Relaxed point defects in Cd5TeS4 (I-4m2)

Each is one defect in a periodic cell, named by the atoms that it adds and removes. Nearby atoms may have rearranged, and its site needn't be the most stable one. Unless it was free, the lattice is the bulk crystal's, which may come from another functional.

One S vacancy (Cd25S19Te5, charge +2), relaxed in r2SCAN+rVV10:
49
Lattice="8.5118 4.2559 0 4.2559 -8.5118 0 2.128 2.128 -14.7691" pbc="T T T"
S 6.335 -4.237 -13.412
S 10.672 -4.233 -13.418
S 6.337 -0.001 -13.424
S 10.682 -0.018 -13.422
S 10.639 4.256 -13.406
Cd 8.504 -4.728 -12.381
Cd 8.513 0.479 -12.396
Cd 4.229 -0.025 -12.01
Cd 12.76 -0.003 -11.968
Cd 8.533 4.289 -12.016
S 4.158 -2.133 -10.611
S 12.877 -2.122 -10.607
S 4.292 2.082 -10.59
S 8.483 2.176 -10.6
Cd 6.471 -6.425 -9.169
Cd 6.391 2.124 -9.199
Cd 10.562 2.167 -9.179
Cd 5.669 -2.135 -8.666
Cd 11.367 -2.129 -8.66
Te 2.124 -0.003 -7.368
Te 6.417 -4.356 -7.329
Te 10.591 -4.339 -7.342
Te 6.431 0.073 -7.346
Te 10.619 0.097 -7.337
Cd 4.261 0.054 -5.584
Cd 8.502 4.204 -5.571
Cd 4.257 -4.244 -5.53
Cd 8.51 -4.206 -5.499
Cd 8.522 -0.044 -5.508
S 4.242 -6.41 -4.219
S 4.266 -2.084 -4.205
S 4.25 2.147 -4.173
S 8.52 2.104 -4.168
S 8.515 -2.122 -4.119
Cd 6.36 -6.395 -2.824
Cd 2.148 -2.109 -2.805
Cd 6.356 -2.111 -2.783
Cd 10.675 -2.133 -2.78
Cd 6.383 2.112 -2.798
S 6.371 -4.262 -1.443
S 10.615 -4.268 -1.425
S 2.094 0.014 -1.402
S 6.409 -0.001 -1.381
S 10.675 0.012 -1.435
Cd 4.278 -4.252 -0.072
Cd 8.481 -4.253 -0.093
Cd 12.714 -4.273 -0.06
Cd 4.245 0.016 -0.108
Cd 8.576 0.019 -0.068

One S vacancy (Cd25S19Te5, charge -2), relaxed in r2SCAN+rVV10:
49
Lattice="8.5118 4.2559 0 4.2559 -8.5118 0 2.128 2.128 -14.7691" pbc="T T T"
Cd 6.405 -2.177 -14.665
Cd 10.64 -2.063 -14.699
Cd 6.435 -6.281 -14.649
Cd 10.571 2.026 -14.648
S 10.656 -4.256 -13.425
S 6.363 0.035 -13.429
S 10.637 4.257 -13.402
S 10.473 -0.042 -13.153
S 6.559 -4.215 -13.147
Cd 4.257 -0.021 -11.97
Cd 8.512 4.291 -11.968
Cd 12.769 0.005 -11.935
Cd 8.221 -0.202 -11.56
Cd 8.797 -4.037 -11.543
S 4.279 -2.123 -10.546
S 12.754 -2.122 -10.544
S 4.266 2.072 -10.534
S 8.503 2.196 -10.538
Cd 10.222 -2.528 -9.728
Cd 6.819 -1.735 -9.747
Cd 6.375 -6.315 -9.131
Cd 6.385 2.138 -9.066
Cd 10.652 2.073 -9.136
Te 6.419 -3.969 -7.636
Te 10.591 -0.282 -7.647
Te 6.358 -0.072 -7.362
Te 2.134 0.006 -7.359
Te 10.672 -4.183 -7.344
Cd 4.245 -4.256 -5.887
Cd 8.437 -4.273 -5.724
Cd 8.585 -0.002 -5.719
Cd 4.269 -0.018 -5.565
Cd 8.517 4.239 -5.565
S 4.265 -6.301 -4.262
S 4.207 -2.221 -4.233
S 8.512 -2.138 -4.23
S 8.544 2.075 -4.178
S 4.26 2.162 -4.19
Cd 6.369 -6.34 -2.814
Cd 6.367 -2.144 -2.849
Cd 10.646 -2.114 -2.834
Cd 6.404 2.17 -2.77
Cd 2.133 -2.203 -2.723
S 6.384 -4.235 -1.379
S 2.089 0.015 -1.442
S 6.393 -0.011 -1.434
S 10.679 -4.202 -1.346
S 10.616 -0.071 -1.294
Cd 4.239 0.019 -0.038

One S vacancy (Cd25S19Te5, charge -1, atomic moments summing to 0.5 μB), relaxed in r2SCAN+rVV10:
49
Lattice="8.5118 4.2559 0 4.2559 -8.5118 0 2.128 2.128 -14.7691" pbc="T T T"
Cd 6.428 -6.304 -14.666
Cd 6.395 -2.157 -14.692
Cd 10.64 -2.088 -14.712
Cd 6.37 2.144 -14.725
Cd 10.582 2.054 -14.668
S 10.635 4.26 -13.366
S 10.603 -4.235 -13.334
S 6.406 0.006 -13.344
S 6.523 -4.211 -13.179
S 10.505 -0.041 -13.187
Cd 4.256 0.022 -11.949
Cd 12.768 0.007 -11.936
Cd 8.506 4.248 -11.949
Cd 8.666 -3.996 -11.591
Cd 8.352 -0.232 -11.618
S 4.37 -2.106 -10.553
S 12.662 -2.138 -10.552
S 4.238 2.147 -10.532
S 8.533 2.121 -10.533
Cd 6.892 -1.913 -9.668
Cd 10.159 -2.354 -9.637
Cd 6.311 -6.336 -9.152
Cd 10.718 2.09 -9.154
Cd 6.385 2.129 -9.094
Te 6.408 -4.028 -7.611
Te 10.61 -0.22 -7.61
Te 10.639 -4.177 -7.421
Te 6.395 -0.095 -7.444
Te 2.136 0.004 -7.383
Cd 4.254 -4.259 -5.821
Cd 8.453 -4.273 -5.711
Cd 8.565 0.01 -5.709
Cd 4.293 -0.031 -5.622
Cd 8.495 4.263 -5.621
S 4.266 -6.326 -4.251
S 4.221 -2.196 -4.237
S 8.506 -2.131 -4.234
S 4.273 2.135 -4.225
S 8.52 2.108 -4.212
Cd 6.389 -6.371 -2.816
Cd 2.12 -2.174 -2.757
Cd 6.369 -2.134 -2.826
Cd 10.64 -2.116 -2.825
Cd 6.396 2.158 -2.775
S 6.385 -4.251 -1.386
S 2.119 0.003 -1.403
S 6.369 -0.002 -1.396
S 10.671 -4.215 -1.347
S 10.614 -0.043 -1.318

One Te vacancy (Cd25S20Te4, charge +2), relaxed in r2SCAN+rVV10:
49
Lattice="8.5118 4.2559 0 4.2559 -8.5118 0 2.128 2.128 -14.7691" pbc="T T T"
Cd 14.86 -2.133 -14.752
S 6.378 -4.25 -13.374
S 10.642 -4.274 -13.42
S 6.435 -0.011 -13.354
S 10.646 0 -13.433
S 10.599 4.259 -13.349
Cd 8.53 -4.268 -12.06
Cd 4.262 0 -12.084
Cd 8.582 0.049 -11.997
Cd 12.744 0.007 -12.049
Cd 8.453 4.191 -11.993
S 4.17 -2.123 -10.614
S 8.595 -2.145 -10.63
S 12.695 -2.123 -10.63
S 4.345 2.123 -10.615
S 8.517 2.119 -10.497
Cd 6.39 -6.636 -9.569
Cd 6.386 -1.888 -9.575
Cd 10.646 -2.136 -9.115
Cd 6.402 1.933 -9.087
Cd 10.626 2.313 -9.083
Te 10.385 -4.339 -7.429
Te 6.458 -0.291 -7.354
Te 10.896 0.07 -7.432
Te 2.061 0.278 -7.35
Cd 4.26 -0.005 -5.662
Cd 8.686 0.013 -5.685
Cd 8.34 4.24 -5.683
Cd 4.002 -4.266 -5.224
Cd 8.783 -4.25 -5.212
S 8.514 2.125 -4.275
S 4.252 -6.469 -4.157
S 4.27 -2.061 -4.155
S 8.529 -2.043 -4.155
S 4.247 2.053 -4.155
Cd 2.079 -2.082 -2.783
Cd 6.436 2.072 -2.786
Cd 6.378 -6.422 -2.723
Cd 6.4 -2.116 -2.73
Cd 10.648 -2.12 -2.681
S 6.386 -4.267 -1.418
S 10.638 -4.297 -1.421
S 6.4 -0.002 -1.372
S 10.66 0.046 -1.398
S 2.107 -0.018 -1.349
Cd 8.514 -4.273 -0.027
Cd 4.275 -4.247 -0.002
Cd 4.261 -0.033 -0.009
Cd 8.534 0.026 -0.003

One Te vacancy (Cd25S20Te4, charge -1, atomic moments summing to 0.5 μB), relaxed in r2SCAN+rVV10:
49
Lattice="8.5118 4.2559 0 4.2559 -8.5118 0 2.128 2.128 -14.7691" pbc="T T T"
Cd 6.395 2.118 -14.764
Cd 10.638 6.373 -14.757
S 10.681 -4.248 -13.366
S 10.601 -0.004 -13.367
S 6.383 -4.262 -13.342
S 6.378 -0.006 -13.337
S 10.649 4.247 -13.326
Cd 8.556 -4.259 -11.937
Cd 4.259 -0.005 -11.867
Cd 8.492 -0.033 -11.879
Cd 12.724 -0.004 -11.933
Cd 8.529 4.27 -11.875
S 4.306 -2.153 -10.49
S 8.494 -2.166 -10.475
S 12.793 -2.104 -10.478
S 4.214 2.147 -10.493
S 8.514 2.119 -10.476
Cd 10.645 -2.133 -9.069
Cd 6.346 1.995 -9.071
Cd 10.682 2.247 -9.072
Cd 6.374 -5.696 -8.946
Cd 6.398 -2.831 -8.939
Te 6.459 -0.336 -7.47
Te 2.061 0.327 -7.474
Te 10.319 -4.329 -7.305
Te 10.973 0.061 -7.306
Cd 4.961 -4.254 -5.846
Cd 7.826 -4.266 -5.838
Cd 4.259 -0.004 -5.71
Cd 8.643 -0.041 -5.701
Cd 8.393 4.293 -5.702
S 4.282 -6.336 -4.292
S 4.292 -2.154 -4.301
S 8.498 -2.178 -4.287
S 4.226 2.142 -4.297
S 8.518 2.126 -4.3
Cd 2.159 -2.157 -2.897
Cd 10.648 -2.128 -2.905
Cd 6.364 2.151 -2.904
Cd 6.382 -6.436 -2.842
Cd 6.392 -2.09 -2.848
S 6.377 -4.261 -1.441
S 10.655 -4.249 -1.441
S 2.133 -0.048 -1.411
S 6.386 0.039 -1.427
S 10.636 -0.012 -1.433
Cd 4.257 -4.266 -0.003
Cd 8.512 -4.253 -0.035
Cd 8.512 0.011 -0.002

One interstitial S atom (Cd25S21Te5, charge -2), loosely relaxed in r2SCAN+rVV10:
51
Lattice="8.5118 4.2559 0 4.2559 -8.5118 0 2.128 2.128 -14.7691" pbc="T T T"
Cd 6.427 -2.108 -14.734
Cd 14.87 -2.138 -14.745
S 10.622 -4.226 -13.768
S 6.495 -4.25 -13.416
S 6.342 0.032 -13.413
S 10.691 -0.024 -13.439
S 10.518 4.232 -13.414
Cd 4.161 -0.072 -12.05
Cd 12.855 0.071 -12.052
Cd 8.526 -0.01 -12.033
Cd 8.398 4.318 -11.958
Cd 8.616 -4.319 -11.95
S 4.255 -2.129 -10.588
S 8.287 -2.011 -10.606
S 12.908 -1.896 -10.577
S 4.111 1.895 -10.575
S 8.744 1.999 -10.613
S 10.642 -4.265 -10.497
Cd 10.598 -2.172 -9.206
Cd 6.438 2.149 -9.215
Cd 6.381 -6.38 -9.105
Cd 6.311 -2.049 -9.13
Cd 10.713 2.053 -9.125
Te 10.668 -0.087 -7.366
Te 6.335 0.079 -7.356
Te 6.491 -4.206 -7.345
Te 2.035 -0.039 -7.344
Te 10.65 -4.27 -7.057
Cd 4.321 -4.268 -5.659
Cd 8.507 -0.002 -5.659
Cd 4.178 0.058 -5.63
Cd 8.521 -4.261 -5.43
Cd 8.522 4.254 -5.411
S 4.216 -2.117 -4.263
S 4.321 -6.307 -4.133
S 8.498 -2.057 -4.147
S 8.542 2.043 -4.14
S 4.207 2.083 -4.084
Cd 6.323 -2.092 -2.874
Cd 2.156 -2.21 -2.789
Cd 10.665 -2.061 -2.832
Cd 6.392 2.118 -2.791
Cd 6.376 -6.392 -2.661
S 6.348 -4.174 -1.458
S 10.706 -4.211 -1.505
S 2.059 -0.082 -1.435
S 6.394 -0.026 -1.448
S 10.657 -0.016 -1.337
Cd 8.542 -4.182 -0.168
Cd 4.23 -0.042 -0.11
Cd 8.475 -0.018 -0.003

One interstitial S atom (Cd25S21Te5, charge -1, atomic moments summing to 0.7 μB), relaxed in r2SCAN+rVV10:
51
Lattice="8.5118 4.2559 0 4.2559 -8.5118 0 2.128 2.128 -14.7691" pbc="T T T"
Cd 10.63 6.371 -14.713
S 10.644 -4.248 -13.455
S 6.328 0.017 -13.489
S 10.698 -0.008 -13.483
S 6.546 -4.244 -13.395
S 10.484 4.224 -13.39
Cd 8.51 0.018 -12.174
Cd 4.165 -0.092 -12.13
Cd 12.868 0.106 -12.132
Cd 8.611 -4.296 -11.796
Cd 8.416 4.298 -11.79
S 8.324 -1.947 -10.657
S 4.264 -2.123 -10.62
S 12.886 -1.874 -10.643
S 4.146 1.881 -10.631
S 8.691 1.963 -10.635
S 10.634 -4.241 -10.089
Cd 10.596 -1.877 -9.308
Cd 6.422 1.929 -9.264
Cd 6.385 -6.37 -9.179
Cd 6.329 -2.055 -9.173
Cd 10.708 2.091 -9.18
Te 6.414 -4.224 -7.41
Te 2.086 -0.006 -7.41
Te 6.357 0.016 -7.316
Te 10.657 0.012 -7.335
Te 10.634 -4.204 -7.146
Cd 4.314 -4.289 -5.618
Cd 4.178 0.017 -5.609
Cd 8.515 -0.018 -5.591
Cd 8.44 -4.272 -5.526
Cd 8.567 4.216 -5.531
S 4.279 -6.377 -4.173
S 4.242 -2.138 -4.227
S 8.496 -2.116 -4.156
S 8.546 2.079 -4.151
S 4.218 2.099 -4.145
Cd 2.161 -2.171 -2.767
Cd 6.349 -2.112 -2.811
Cd 10.648 -2.126 -2.803
Cd 6.388 2.137 -2.814
Cd 6.363 -6.401 -2.739
S 10.682 -4.253 -1.435
S 6.401 -4.234 -1.438
S 2.082 -0.037 -1.409
S 6.361 0.005 -1.442
S 10.652 -0.026 -1.379
Cd 8.542 -4.276 -0.058
Cd 4.229 0.036 -0.054
Cd 4.299 -4.277 -0.018
Cd 8.477 0.015 -0.038

One interstitial Te atom (Cd25S20Te6, charge -2), relaxed in r2SCAN+rVV10:
51
Lattice="8.5118 4.2559 0 4.2559 -8.5118 0 2.128 2.128 -14.7691" pbc="T T T"
Cd 10.635 -2.021 -14.692
Cd 2.213 2.116 -14.693
Cd 10.686 2.264 -14.721
Cd 6.4 2.061 -14.587
S 6.285 -0.351 -13.89
S 6.391 -4.246 -13.386
S 10.54 -4.18 -13.42
S 10.539 0.133 -13.364
S 10.795 4.312 -13.288
Cd 8.288 -0.187 -12.198
Cd 8.474 4.396 -12.149
Cd 12.739 0.332 -12.037
Cd 8.477 -4.353 -11.863
Cd 4.586 0.285 -11.878
S 6.774 1.572 -11.395
S 12.506 -1.806 -10.806
S 8.558 -2.147 -10.59
S 4.566 -1.933 -10.548
S 3.765 2.247 -10.311
Te 9.009 3.314 -9.707
Cd 5.856 -6.851 -9.191
Cd 10.644 -2.072 -9.164
Cd 6.118 2.194 -9.06
Cd 6.58 -2.219 -9.026
Cd 11.355 2.296 -8.729
Te 6.317 -4.476 -7.435
Te 10.566 -4.156 -7.268
Te 6.47 0.003 -7.318
Te 10.745 0.012 -7.28
Te 2.487 0.119 -6.828
Cd 8.372 -4.243 -5.583
Cd 8.555 4.205 -5.642
Cd 4.369 -4.271 -5.495
Cd 8.587 0.085 -5.547
Cd 4.649 -0.024 -5.192
S 8.435 -2.096 -4.199
S 4.278 -6.44 -4.142
S 4.434 2.239 -4.058
S 8.538 2.16 -4.094
S 4.37 -2.227 -3.977
Cd 6.474 -6.495 -2.865
Cd 10.592 -2.246 -2.894
Cd 2.173 -2.129 -2.71
Cd 6.477 -2.092 -2.576
Cd 6.488 2.212 -2.609
S 6.523 -4.36 -1.495
S 10.521 -0.118 -1.543
S 2.184 0.002 -1.363
S 10.682 -4.179 -1.263
S 6.385 0.071 -1.284
Cd 4.261 -4.584 -0.386

One interstitial Cd atom (Cd26S20Te5, charge +1, atomic moments summing to 0.6 μB), relaxed in r2SCAN+rVV10:
51
Lattice="8.5118 4.2559 0 4.2559 -8.5118 0 2.128 2.128 -14.7691" pbc="T T T"
Cd 10.644 6.365 -14.767
Cd 10.655 -2.13 -14.749
S 6.381 -4.258 -13.411
S 10.656 -4.268 -13.377
S 6.397 0.018 -13.389
S 10.625 0.008 -13.376
S 10.628 4.242 -13.375
Cd 8.508 -4.239 -12.051
Cd 4.261 0.003 -12.049
Cd 8.506 0.04 -11.99
Cd 12.771 -0.024 -12.047
Cd 8.516 4.209 -11.984
S 4.342 -2.136 -10.652
S 8.504 -2.123 -10.634
S 12.768 -2.14 -10.629
S 4.182 2.136 -10.644
S 8.519 2.122 -10.498
Cd 10.633 -2.135 -9.293
Cd 6.337 -6.357 -9.204
Cd 6.43 -2.17 -9.196
Cd 6.214 2.14 -9.232
Cd 10.824 2.108 -9.239
Te 6.385 -4.267 -7.395
Te 10.589 -4.173 -7.384
Te 6.335 -0.058 -7.381
Te 10.697 -0.092 -7.393
Te 2.181 0.054 -7.383
Cd 8.518 2.131 -7.374
Cd 8.475 -4.31 -5.576
Cd 4.296 -4.201 -5.579
Cd 8.515 -0.174 -5.511
Cd 4.258 0.001 -5.516
Cd 8.515 4.444 -5.509
S 8.508 2.136 -4.257
S 4.247 -2.123 -4.153
S 4.263 2.123 -4.151
S 4.266 -6.287 -4.11
S 8.509 -2.217 -4.119
Cd 2.095 -2.132 -2.785
Cd 6.414 2.131 -2.783
Cd 6.413 -6.381 -2.72
Cd 6.36 -2.141 -2.731
Cd 10.641 -2.131 -2.711
S 6.392 -4.258 -1.357
S 10.646 -4.274 -1.383
S 2.123 -0.016 -1.394
S 6.391 0.007 -1.407
S 10.63 0.014 -1.387
Cd 4.248 -4.242 -0.001
Cd 4.262 0.007 -0.023
Cd 8.504 -0.002 -0.004

Cd in place of one S atom (Cd26S19Te5, charge +4), loosely relaxed in r2SCAN+rVV10:
50
Lattice="8.5118 4.2559 0 4.2559 -8.5118 0 2.128 2.128 -14.7691" pbc="T T T"
S 10.677 -0.026 -13.49
S 6.333 -4.201 -13.371
S 10.71 -4.215 -13.393
S 6.341 -0.059 -13.375
S 10.612 4.221 -13.397
Cd 8.561 -4.793 -12.413
Cd 8.57 0.572 -12.435
Cd 6.273 -2.131 -11.979
Cd 8.537 4.296 -11.965
Cd 12.553 -0.156 -11.895
Cd 4.066 0.118 -11.923
S 4.197 -2.148 -10.562
S 8.523 2.175 -10.594
S 12.924 -2.164 -10.537
S 4.323 2.147 -10.534
Cd 6.446 2.11 -9.174
Cd 6.506 -6.379 -9.101
Cd 10.435 2.163 -8.996
Cd 11.363 -2.186 -8.621
Cd 5.582 -2.143 -8.44
Te 6.449 -4.356 -7.256
Te 10.608 -4.386 -7.316
Te 2.19 0.026 -7.336
Te 6.483 0.095 -7.321
Te 10.67 0.051 -7.309
Cd 8.53 4.202 -5.586
Cd 4.283 -4.259 -5.481
Cd 8.558 -4.213 -5.453
Cd 8.568 -0.034 -5.49
Cd 4.324 0.073 -5.543
S 4.272 -6.436 -4.205
S 4.299 -2.079 -4.204
S 8.556 2.119 -4.168
S 8.553 -2.113 -4.123
S 4.3 2.144 -4.128
Cd 6.387 -6.429 -2.86
Cd 2.182 -2.077 -2.855
Cd 6.396 -2.102 -2.833
Cd 10.699 -2.148 -2.815
Cd 6.442 2.116 -2.803
S 6.466 -4.272 -1.506
S 10.665 0.026 -1.497
S 10.659 -4.254 -1.414
S 2.147 0.007 -1.359
S 6.469 -0.021 -1.385
Cd 4.317 -4.268 -0.369
Cd 4.326 0.187 -0.213
Cd 8.526 -4.285 -0.119
Cd 8.625 0.018 -0.091
Cd 8.5 4.092 -0.149

Cd in place of one S atom (Cd26S19Te5, charge -2), relaxed in r2SCAN+rVV10:
50
Lattice="8.5118 4.2559 0 4.2559 -8.5118 0 2.128 2.128 -14.7691" pbc="T T T"
Cd 6.465 -6.261 -14.735
Cd 6.44 -2.103 -14.715
Cd 6.408 2.017 -14.749
S 10.713 -4.305 -13.486
S 10.801 0.073 -13.545
S 10.742 4.291 -13.471
S 6.651 -4.195 -13.299
S 6.556 -0.027 -13.273
Cd 12.939 0.06 -12.099
Cd 8.6 4.386 -12.105
Cd 4.358 -0.172 -12.007
Cd 9.076 0.165 -11.57
Cd 9.041 -4.365 -11.434
Cd 7.633 -2.045 -10.901
S 12.868 -2.039 -10.665
S 3.751 -2.219 -10.612
S 8.319 2.405 -10.564
S 4.217 1.844 -10.492
Cd 10.324 -2.088 -10.126
Cd 6.352 -6.428 -9.121
Cd 5.771 -2.283 -9.067
Cd 6.291 2.124 -9.028
Cd 10.285 2.076 -9.002
Te 10.589 -4.036 -7.58
Te 10.561 -0.258 -7.562
Te 6.333 -0.086 -7.348
Te 2.06 -0.035 -7.277
Te 6.28 -4.336 -7.25
Cd 8.595 -4.213 -5.693
Cd 8.558 -0.036 -5.664
Cd 8.304 4.249 -5.657
Cd 4.031 -4.309 -5.631
Cd 4.243 0.045 -5.567
S 4.201 -6.42 -4.174
S 4.223 -2.15 -4.242
S 8.526 -2.133 -4.183
S 8.483 2.1 -4.243
S 4.267 2.198 -4.203
Cd 6.361 -2.144 -2.854
Cd 6.37 -6.36 -2.841
Cd 2.101 -2.092 -2.843
Cd 6.384 2.141 -2.791
Cd 10.622 -2.131 -2.735
S 6.382 -0.019 -1.464
S 10.692 -4.265 -1.368
S 6.396 -4.244 -1.441
S 2.169 0.021 -1.448
S 10.729 0.048 -1.437
Cd 8.542 0.062 -0.119
Cd 8.506 -4.262 -0.009

Cd in place of one S atom (Cd26S19Te5, charge +1, atomic moments summing to 0.4 μB), relaxed in r2SCAN+rVV10:
50
Lattice="8.5118 4.2559 0 4.2559 -8.5118 0 2.128 2.128 -14.7691" pbc="T T T"
S 6.313 0.023 -13.473
S 10.635 4.262 -13.466
S 10.682 -4.225 -13.448
S 6.439 -4.226 -13.313
S 10.561 -0.026 -13.308
Cd 8.625 -4.463 -12.07
Cd 4.216 -0.002 -12.059
Cd 8.547 4.278 -12.056
Cd 12.754 -0.007 -12.012
Cd 8.354 0.167 -12.049
S 4.048 -2.118 -10.669
S 12.972 -2.133 -10.648
S 4.309 2.057 -10.564
S 8.461 2.206 -10.587
Cd 8.515 -2.114 -10.269
Cd 6.488 -6.402 -9.119
Cd 11.063 -2.346 -9.084
Cd 5.914 -1.96 -9.068
Cd 6.394 2.136 -9.14
Cd 10.526 2.134 -9.131
Te 6.434 -4.175 -7.478
Te 10.618 -0.094 -7.488
Te 10.671 -4.338 -7.262
Te 2.145 -0.008 -7.35
Te 6.395 0.056 -7.301
Cd 4.261 -4.244 -5.687
Cd 8.477 -4.216 -5.574
Cd 8.58 -0.032 -5.575
Cd 4.249 0.014 -5.531
Cd 8.569 4.228 -5.51
S 4.262 -6.343 -4.236
S 4.232 -2.158 -4.214
S 8.509 -2.124 -4.163
S 8.543 2.081 -4.161
S 4.256 2.165 -4.183
Cd 6.373 -6.356 -2.819
Cd 6.352 -2.119 -2.812
Cd 10.667 -2.122 -2.815
Cd 6.395 2.148 -2.792
Cd 2.144 -2.165 -2.747
S 6.378 -4.242 -1.419
S 10.645 -4.229 -1.402
S 2.101 0.022 -1.441
S 6.388 0.003 -1.424
S 10.64 -0.041 -1.367
Cd 8.499 -4.2 -0.053
Cd 4.24 0.034 -0.101
Cd 4.257 -8.463 -0.021
Cd 4.275 -4.281 -0.025
Cd 8.497 -0.047 -0.01

Cd in place of one S atom (Cd26S19Te5, charge +3, atomic moments summing to 0.5 μB), relaxed in r2SCAN+rVV10:
50
Lattice="8.5118 4.2559 0 4.2559 -8.5118 0 2.128 2.128 -14.7691" pbc="T T T"
S 10.641 -0.03 -13.452
S 6.315 -4.165 -13.376
S 10.67 -4.227 -13.398
S 6.321 -0.075 -13.397
S 10.591 4.259 -13.422
Cd 8.534 -4.607 -12.263
Cd 8.537 0.362 -12.267
Cd 12.641 -0.089 -11.967
Cd 4.121 0.064 -12.02
Cd 8.514 4.263 -11.993
Cd 6.785 -2.114 -11.633
S 12.898 -2.151 -10.593
S 4.247 -2.132 -10.642
S 4.312 2.108 -10.577
S 8.533 2.157 -10.585
Cd 6.488 -6.416 -9.152
Cd 6.426 2.136 -9.193
Cd 10.575 2.163 -9.113
Cd 11.356 -2.147 -8.668
Cd 5.817 -2.141 -8.646
Te 2.171 0.007 -7.366
Te 6.428 -4.373 -7.307
Te 10.618 -4.35 -7.333
Te 6.459 0.098 -7.342
Te 10.659 0.079 -7.33
Cd 4.296 0.039 -5.57
Cd 8.537 4.201 -5.586
Cd 4.279 -4.242 -5.513
Cd 8.537 -4.226 -5.494
Cd 8.554 -0.034 -5.512
S 4.274 -6.421 -4.219
S 4.277 -2.089 -4.191
S 4.286 2.132 -4.163
S 8.528 2.112 -4.171
S 8.524 -2.124 -4.143
Cd 6.392 -6.419 -2.84
Cd 2.15 -2.091 -2.822
Cd 6.383 -2.107 -2.801
Cd 10.685 -2.148 -2.829
Cd 6.411 2.118 -2.785
S 6.401 -4.273 -1.469
S 10.612 0.004 -1.48
S 10.638 -4.247 -1.411
S 2.12 0.008 -1.365
S 6.398 -0.011 -1.375
Cd 4.247 -4.26 -0.261
Cd 8.497 -4.274 -0.106
Cd 8.549 0.014 -0.064
Cd 4.269 0.061 -0.094
Cd 8.482 4.22 -0.08

Cd in place of one S atom (Cd26S19Te5, charge -1, atomic moments summing to 0.5 μB), relaxed in r2SCAN+rVV10:
50
Lattice="8.5118 4.2559 0 4.2559 -8.5118 0 2.128 2.128 -14.7691" pbc="T T T"
Cd 6.454 -6.198 -14.687
Cd 6.45 -2.142 -14.674
S 10.695 -4.233 -13.514
S 6.375 0.092 -13.47
S 10.717 4.298 -13.521
S 10.689 0.076 -13.44
S 6.658 -4.167 -13.165
Cd 8.599 4.395 -12.163
Cd 12.863 0.065 -12.06
Cd 4.286 -0.031 -12.029
Cd 8.524 0.32 -12.024
Cd 8.987 -4.22 -11.569
S 12.943 -2.063 -10.67
S 3.898 -2.129 -10.645
S 8.338 2.424 -10.585
S 4.261 2 -10.532
Cd 8.173 -1.779 -10.407
Cd 10.688 -2.769 -9.72
Cd 6.419 -6.475 -9.105
Cd 5.88 -2.201 -9.113
Cd 10.363 1.967 -9.131
Cd 6.324 2.025 -9.048
Te 10.508 -0.393 -7.71
Te 2.107 -0.135 -7.356
Te 6.264 -4.331 -7.326
Te 10.642 -4.301 -7.303
Te 6.283 -0.094 -7.269
Cd 3.991 -4.334 -5.747
Cd 8.583 -0.05 -5.711
Cd 8.451 -4.214 -5.623
Cd 8.51 4.208 -5.554
Cd 4.182 0.05 -5.504
S 4.169 -2.204 -4.275
S 4.192 -6.387 -4.219
S 8.499 -2.113 -4.183
S 8.531 2.035 -4.21
S 4.237 2.196 -4.151
Cd 6.304 -2.126 -2.891
Cd 6.321 -6.305 -2.835
Cd 2.119 -2.153 -2.773
Cd 10.615 -2.138 -2.774
Cd 6.407 2.175 -2.797
S 2.074 0.046 -1.497
S 6.376 -0.003 -1.484
S 6.369 -4.203 -1.428
S 10.702 -4.233 -1.352
S 10.73 -0.018 -1.38
Cd 4.21 0.044 -0.133
Cd 8.527 0.024 -0.117
Cd 8.497 -4.186 -0.041

Cd in place of one Te atom (Cd26S20Te4, charge +2), relaxed in r2SCAN+rVV10:
50
Lattice="8.5118 4.2559 0 4.2559 -8.5118 0 2.128 2.128 -14.7691" pbc="T T T"
Cd 6.387 -2.127 -14.763
Cd 14.87 -2.127 -14.743
S 10.676 -4.252 -13.42
S 6.373 -4.249 -13.365
S 6.409 -0.002 -13.378
S 10.633 0.008 -13.422
S 10.627 4.259 -13.356
Cd 8.551 -4.257 -12.079
Cd 4.269 -0.014 -12.042
Cd 8.537 0.049 -12.01
Cd 12.731 0.011 -12.031
Cd 8.495 4.235 -11.988
S 8.595 -2.135 -10.656
S 4.256 -2.126 -10.58
S 12.769 -2.11 -10.581
S 4.363 2.134 -10.649
S 8.524 2.133 -10.538
Cd 6.516 -6.296 -9.366
Cd 6.508 -2.292 -9.337
Cd 10.647 -2.175 -9.183
Cd 10.65 2.333 -9.18
Cd 6.412 1.948 -9.149
Cd 5.067 -4.291 -8.052
Te 10.401 -4.341 -7.444
Te 6.444 -0.256 -7.42
Te 10.703 0.065 -7.409
Te 2.06 0.241 -7.409
Cd 4.252 0.017 -5.718
Cd 8.362 4.247 -5.722
Cd 8.481 0.021 -5.56
Cd 8.72 -4.257 -5.292
Cd 3.921 -4.253 -5.169
S 8.507 2.168 -4.253
S 4.236 -6.468 -4.179
S 4.254 -2.037 -4.183
S 4.235 2.06 -4.187
S 8.507 -2.082 -4.144
Cd 2.084 -2.07 -2.771
Cd 6.404 2.098 -2.784
Cd 6.374 -6.413 -2.745
Cd 6.366 -2.123 -2.723
Cd 10.639 -2.126 -2.683
S 6.371 -4.271 -1.418
S 10.638 -4.287 -1.409
S 2.111 0.003 -1.357
S 6.395 0.006 -1.392
S 10.651 0.045 -1.413
Cd 8.505 -4.253 -0.025
Cd 4.265 -0.011 -0.005
Cd 8.524 0.026 -0.004
